Relaxed structures from a DFT study of an interstitial O2 molecule in amorphous In-Ga-Zn oxide (In:Ga:Zn = 4:2:3)

They can include metastable forms and reference structures, such as a clean host or a free molecule. Learned potentials proposed many of the starting structures, and made any amorphous part.

A periodic cell (Ga16In32O98Zn24, charge -2), relaxed in HSE06:
170
Lattice="12.9054 0 0 0 12.9054 0 0 0 12.9054" pbc="T T T"
O 11.132 8.889 0.003
O 11.793 12.047 0.043
O 9.459 1.608 0.07
O 11.107 4.055 0.149
Ga 11.318 5.889 0.133
O 8.621 10.481 0.25
O 0.171 6.569 0.418
O 2.547 4.327 0.636
In 9.008 8.327 0.729
In 0.268 8.697 0.723
In 6.374 10.48 0.671
O 6.613 1.053 0.825
In 11.309 1.011 0.859
O 5.192 6.299 1.042
O 0.555 1.321 1.11
Zn 6.224 2.949 1.137
O 9.95 6.516 1.192
In 10.678 10.706 1.186
O 3.429 1.848 1.341
O 2.3 8.947 1.349
Ga 3.08 0.042 1.39
O 7.007 8.545 1.387
O 4.521 11.818 1.428
Zn 8.329 0.554 1.479
Zn 1.617 2.918 1.538
O 7.952 3.825 1.498
Zn 3.87 5.078 1.949
O 12.635 10.247 2.016
O 9.96 12.501 1.999
O 9.718 9.236 2.527
O 6.976 11.394 2.483
O 5.212 3.791 2.622
In 6.33 7.038 2.618
O 12.052 5.335 2.725
Zn 0.781 6.208 2.809
O 11.505 1.741 3.022
O 2.682 6.194 3.011
Ga 8.473 3.296 3.111
Zn 2.453 8.35 3.14
Ga 5.368 12.048 3.061
Zn 4.208 2.136 3.184
O 2.438 12.866 3.172
In 10.196 6.253 3.258
In 0.599 0.965 3.424
O 8.558 1.438 3.356
O 1.142 3.08 3.406
O 8.139 6.512 3.515
In 8.115 10 3.474
O 0.513 7.987 3.673
O 5.5 0.788 3.826
Ga 12.889 10.399 3.784
In 11.959 3.631 3.852
In 10.239 0.174 3.954
O 9.865 4.154 3.953
O 6.547 8.735 4.126
O 12.313 12.203 4.109
O 4.389 10.955 4.169
O 5.468 6.048 4.389
O 7.281 3.445 4.58
Zn 7.073 1.434 4.655
Ga 5.493 4.171 4.658
Ga 2.921 11.934 4.736
O 3.88 3.167 4.793
Zn 3.493 6.361 4.845
O 11.648 9.587 4.803
O 8.994 11.416 4.777
O 3.367 8.316 4.851
O 1.464 10.728 5.031
O 10.95 6.628 5.157
In 7.41 7.186 5.34
Ga 12.334 7.875 5.28
O 1.097 1.21 5.494
In 1.922 3.379 5.528
In 5.073 9.377 5.483
O 12.794 3.954 5.723
Zn 8.909 4.146 5.716
O 10.749 0.583 5.91
O 2.7 5.315 6.235
O 8.758 8.583 6.247
In 10.187 10.161 6.176
In 12.619 12.545 6.231
Zn 7.785 12.093 6.311
O 3.506 12.705 6.264
O 0.961 7.595 6.452
In 2.117 9.277 6.5
O 6.367 10.785 6.459
O 7.893 1.176 6.553
O 5.793 4.109 6.597
O 8.374 5.766 6.561
O 10.042 3.169 6.903
O 6.218 7.715 6.999
O 11.461 8.375 6.977
O 3.905 9.892 7.136
Ga 9.749 1.397 7.183
In 9.974 7 7.211
Zn 2.317 0.985 7.254
Zn 4.727 11.652 7.338
O 11.572 11.104 7.437
Zn 6.899 2.604 7.516
Ga 1.766 6.273 7.498
In 11.893 3.905 7.557
O 8.812 11.148 7.582
O 2.498 2.951 7.668
Zn 4.274 3.676 7.808
In 7.418 9.437 7.794
In 6.613 5.669 7.892
O 0.722 12.859 7.956
O 0.577 5.204 8.434
O 1.308 9.855 8.486
O 10.829 5.505 8.568
In 12.177 9.322 8.606
O 10.388 0.799 8.802
O 5.424 2.213 8.758
O 7.757 3.88 8.762
O 2.811 7.124 8.767
Zn 10.186 11.576 8.942
O 12.62 2.651 9.03
O 2.989 0.522 9.088
O 9.124 9.212 9.112
O 5.452 12.037 9.067
O 5.149 4.896 9.168
O 10.029 8.102 9.157
Zn 12.386 0.758 9.304
O 7.865 6.6 9.271
In 1.942 11.702 9.355
Ga 4.71 0.716 9.554
In 1.56 3.359 9.588
Ga 12.249 5.993 9.797
O 12.901 7.693 9.882
O 6.644 9.431 9.851
In 9.184 5.078 9.983
Zn 3.949 6.105 10.07
In 1.976 8.531 10.142
O 11.288 10.195 10.223
In 6.449 3.402 10.365
Zn 5.155 10.625 10.432
Ga 7.142 7.726 10.506
O 3.197 10.368 10.488
O 10.11 3.269 10.567
O 9.286 12.111 10.581
O 0.476 12.49 10.616
O 2.908 4.461 10.741
In 9.47 1.229 10.812
O 7.404 1.577 10.853
O 0.103 4.651 10.983
Zn 10.718 8.328 11.048
In 8.317 10.441 11.076
O 10.846 6.253 11.206
O 5.684 6.878 11.231
O 4.707 1.112 11.373
O 1.789 2.115 11.413
Ga 11.736 3.342 11.433
Zn 12.427 10.983 11.511
O 7.89 4.669 11.639
O 2.872 7.188 11.594
O 8.526 8.281 11.589
O 11.995 1.563 11.707
O 6.468 11.607 11.769
O 0.995 9.614 11.853
Ga 6.366 0.55 11.992
Ga 0.84 0.677 12.133
In 1.668 5.582 12.148
In 3.566 2.808 12.175
O 5.458 3.666 12.296
Zn 6.304 5.466 12.481
O 4.77 9.56 12.59
Zn 4.508 7.68 12.653
In 2.834 10.335 12.707
Zn 9.127 3.611 12.86
O 2.147 12.309 12.88
